Relaxed structures: SrSnO3/Na0.5Ag0.5Nb0.25Sb0.75O3 on AgTaO3(001)

Each layer is strained to the substrate's lattice, and an alloy is one ordered cell. In a superlattice, the layers' middles were held while the interfaces relaxed.

Bulk Na0.5Ag0.5Nb0.25Sb0.75O3, strained in its (001) plane, started from a⁻a⁻c⁺ tilts (Na0.5Ag0.5Nb0.25Sb0.75O3), relaxed in r2SCAN:
{"group": "P-1", "cell": {"a": 5.554, "b": 5.554, "c": 7.715, "alpha": 90.05, "beta": 90.06, "gamma": 90.0}, "sites": [["Ag", "2i", 0.4852, 0.9936, 0.2471], ["Na", "2i", 0.021, 0.4952, 0.7507], ["Nb", "1a", 0, 0, 0], ["O", "2i", 0.0136, 0.0728, 0.2512], ["O", "2i", 0.2128, 0.7109, 0.4619], ["O", "2i", 0.2286, 0.7263, 0.0336], ["O", "2i", 0.2633, 0.2373, 0.96], ["O", "2i", 0.2783, 0.2223, 0.5491], ["O", "2i", 0.4949, 0.5842, 0.7495], ["Sb", "1b", 0, 0, 0.5], ["Sb", "1e", 0.5, 0.5, 0], ["Sb", "1h", 0.5, 0.5, 0.5]]}

Bulk Na0.5Ag0.5Nb0.25Sb0.75O3, strained in its (001) plane, started from a⁻a⁻c⁻ tilts (Na0.5Ag0.5Nb0.25Sb0.75O3), relaxed in r2SCAN:
{"group": "P-1", "cell": {"a": 5.554, "b": 5.554, "c": 7.715, "alpha": 90.05, "beta": 90.05, "gamma": 90.0}, "sites": [["Ag", "2i", 0.4852, 0.9936, 0.2472], ["Na", "2i", 0.021, 0.4951, 0.7507], ["Nb", "1a", 0, 0, 0], ["O", "2i", 0.0137, 0.0728, 0.2512], ["O", "2i", 0.2128, 0.7109, 0.4619], ["O", "2i", 0.2284, 0.7262, 0.0335], ["O", "2i", 0.2635, 0.2371, 0.96], ["O", "2i", 0.2783, 0.2223, 0.5491], ["O", "2i", 0.4949, 0.5842, 0.7495], ["Sb", "1b", 0, 0, 0.5], ["Sb", "1e", 0.5, 0.5, 0], ["Sb", "1h", 0.5, 0.5, 0.5]]}

A superlattice of the two layers (6 Ag, 5 Na, 3 Nb, 72 O, 8 Sb, 13 Sn and 13 Sr atoms), relaxed in r2SCAN:
120
Lattice="5.554 0 0 0 5.554 0 -0.0173 -0.0224 48.3617" pbc="T T T"
O 3.961 1.068 0.046
O 4.418 3.926 0.056
O 0.364 0.08 1.922
Ag 5.529 2.682 1.888
Na 2.795 5.403 1.93
O 2.337 2.798 1.959
O 4.335 3.99 3.471
O 3.945 1.16 3.571
Sb 2.774 2.765 3.854
Sb 5.55 5.544 3.863
O 1.608 4.375 4.146
O 1.223 1.535 4.242
Na 2.744 0.111 5.788
O 3.238 2.744 5.781
Ag 0.03 2.851 5.805
O 5.142 5.463 5.784
O 1.312 1.455 7.407
O 1.514 4.277 7.456
Sb 2.771 2.769 7.715
Nb 5.548 5.546 7.715
O 4.028 1.262 7.974
O 4.23 4.084 8.023
Ag 5.511 2.686 9.622
O 2.302 2.796 9.648
Na 2.796 5.428 9.638
O 0.397 0.066 9.653
O 4.31 3.998 11.194
O 3.939 1.171 11.278
Sb 2.768 2.766 11.572
Sb 5.545 5.543 11.572
O 1.596 4.361 11.867
O 1.225 1.534 11.951
Na 2.739 0.104 13.507
O 3.234 2.735 13.497
Ag 0.024 2.846 13.523
O 5.139 5.465 13.491
O 1.286 1.46 15.104
O 1.516 4.284 15.223
Nb 5.526 -0.006 15.425
Sb 2.761 2.759 15.426
O 3.995 1.234 15.649
O 4.232 4.059 15.746
Ag 5.522 2.694 17.329
Na 2.765 5.477 17.347
O 0.322 0.154 17.367
O 2.325 2.663 17.361
O 4.316 3.983 18.874
O 3.878 1.123 19.149
Sb 2.756 2.782 19.286
Sb 5.53 5.541 19.289
O 1.631 4.421 19.394
O 1.192 1.559 19.704
O 3.09 2.896 21.214
O 5.27 5.317 21.215
Sr 2.703 0.1 21.36
Ag 5.504 2.836 21.376
O 1.11 1.65 23.061
Sn 5.52 0 23.329
Sn 2.76 2.793 23.329
O 1.662 4.475 23.31
O 3.848 1.106 23.406
O 4.363 3.95 23.647
O 0.139 0.118 25.409
Sr 0.001 2.738 25.422
O 2.59 2.662 25.408
Sr 2.762 5.534 25.409
O 3.854 4.443 27.389
O 4.467 1.683 27.474
Sn 2.755 2.746 27.487
O 1.051 3.821 27.511
Sn -0.001 5.537 27.486
O 1.709 1.034 27.606
Sr 5.537 2.747 29.568
O 2.802 2.798 29.574
Sr 2.791 5.502 29.575
O 5.486 5.51 29.574
O 3.821 1.04 31.658
O 1.044 1.694 31.656
Sn 2.76 2.756 31.657
O 4.475 3.817 31.658
O 1.698 4.471 31.656
Sn 5.537 5.533 31.657
O 2.758 2.756 33.745
Sr 5.537 2.756 33.745
Sr 2.759 5.533 33.745
O 5.538 5.533 33.745
O 1.698 1.04 35.834
O 4.475 1.694 35.832
Sn 2.76 2.755 35.833
O 1.044 3.817 35.834
O 3.821 4.471 35.832
Sn 5.537 5.532 35.833
O 2.761 2.755 37.921
Sr 5.536 2.755 37.921
Sr 2.76 5.532 37.921
O 5.535 5.532 37.921
O 3.829 1.045 40.031
O 1.042 1.697 39.987
Sn 2.757 2.756 40.007
O 4.47 3.824 40.036
O 1.703 4.473 39.992
Sn -0.011 5.535 40.007
Sr 2.746 -0.005 42.091
O 2.686 2.733 42.099
Sr 0.002 2.772 42.091
O 0.067 5.526 42.097
O 4.486 1.688 44.107
O 3.828 4.466 44.092
Sn 2.777 2.751 44.184
Sn 5.533 5.528 44.181
O 1.681 1.054 44.28
O 1.072 3.833 44.261
O 2.966 2.737 46.257
Sr 5.536 2.761 46.252
Sr 2.78 5.52 46.264
O 5.359 5.473 46.285
O 1.182 1.463 48.004
O 1.544 4.307 48.071
Sn 2.763 2.703 48.34
Nb 0.012 5.497 48.35
